Relaxed point defects in Ta2Ge (Pnma)

Each is one defect in a periodic cell, named by the atoms that it adds and removes. Nearby atoms may have rearranged, and its site needn't be the most stable one. Unless it was free, the lattice is the bulk crystal's, which may come from another functional.

One interstitial P atom (Ge24PTa48), relaxed in r2SCAN with the lattice free:
73
Lattice="-6.7399 0 8.5374 -6.7731 10.6166 -0.0272 -13.6129 21.2332 -17.1835" pbc="T T T"
Ge -15.333 23.906 -15.952
Ta -16.729 25.674 -14.436
Ge -18.759 27.402 -14.269
Ta -14.552 20.352 -13.446
Ta -12.545 18.589 -12.378
Ta -19.389 25.712 -12.381
Ge -15.287 22.129 -11.716
Ge -22.028 29.205 -11.743
Ta -24.066 30.982 -11.555
Ta -17.281 23.921 -11.504
Ta -13.898 20.372 -10.102
Ta -20.683 23.891 -10.128
Ta -20.671 27.421 -10.13
Ge -18.632 22.191 -9.928
Ge -11.942 18.589 -9.75
Ge -18.727 25.627 -9.807
Ta -16.034 18.589 -9.26
Ta -16.018 22.18 -9.207
Ta -17.947 20.434 -8.216
Ta -17.943 23.883 -8.084
Ta -11.176 16.785 -8.029
Ge -15.238 16.761 -7.5
Ge -15.238 20.416 -7.5
Ge -8.527 13.271 -7.36
Ta -13.324 18.589 -7.164
Ta -20.09 22.161 -7.209
Ta -13.288 15.024 -7.128
Ta -16.809 18.589 -6.448
Ta -9.923 11.503 -5.844
Ta -9.911 15.042 -5.742
Ge -18.726 20.391 -5.705
Ge -11.949 16.812 -5.55
Ge -11.893 13.271 -5.524
Ta -14.675 16.911 -4.857
Ta -21.306 23.906 -4.906
Ta -7.901 9.65 -4.83
P -16.725 18.589 -4.164
Ta -5.835 7.972 -3.797
Ta -12.649 15.056 -3.806
Ta -19.356 22.082 -3.816
Ge -8.475 11.501 -3.09
Ge -15.248 15.06 -3.118
Ta -10.475 13.256 -2.912
Ge -14.945 18.589 -2.729
Ta -10.418 9.808 -2.592
Ta -17.191 16.752 -2.619
Ta -13.877 13.286 -1.536
Ta -13.808 16.715 -1.363
Ta -7.034 9.845 -1.336
Ge -11.826 14.986 -1.336
Ge -11.921 11.55 -1.216
Ta -16.005 15.018 -0.562
Ta -9.232 11.542 -0.535
Ta -9.258 7.972 -0.425
Ta -4.367 6.126 0.403
Ta -11.143 9.775 0.536
Ta -11.136 13.294 0.508
Ge -8.496 6.169 1.225
Ge -8.496 9.775 1.225
Ta -6.51 4.4 1.41
Ta -6.516 7.972 1.358
Ta -13.255 11.536 1.436
Ta -3.105 0.901 2.85
Ta -9.874 7.972 2.817
Ge -11.916 9.748 3.014
Ge -5.087 2.673 3.067
Ta -7.712 6.208 3.711
Ta -14.5 13.271 3.686
Ta -12.616 11.505 4.759
Ge -8.448 4.432 5.44
Ta -10.453 6.195 5.628
Ge -11.83 7.972 7.252
Ta -9.179 4.381 7.949
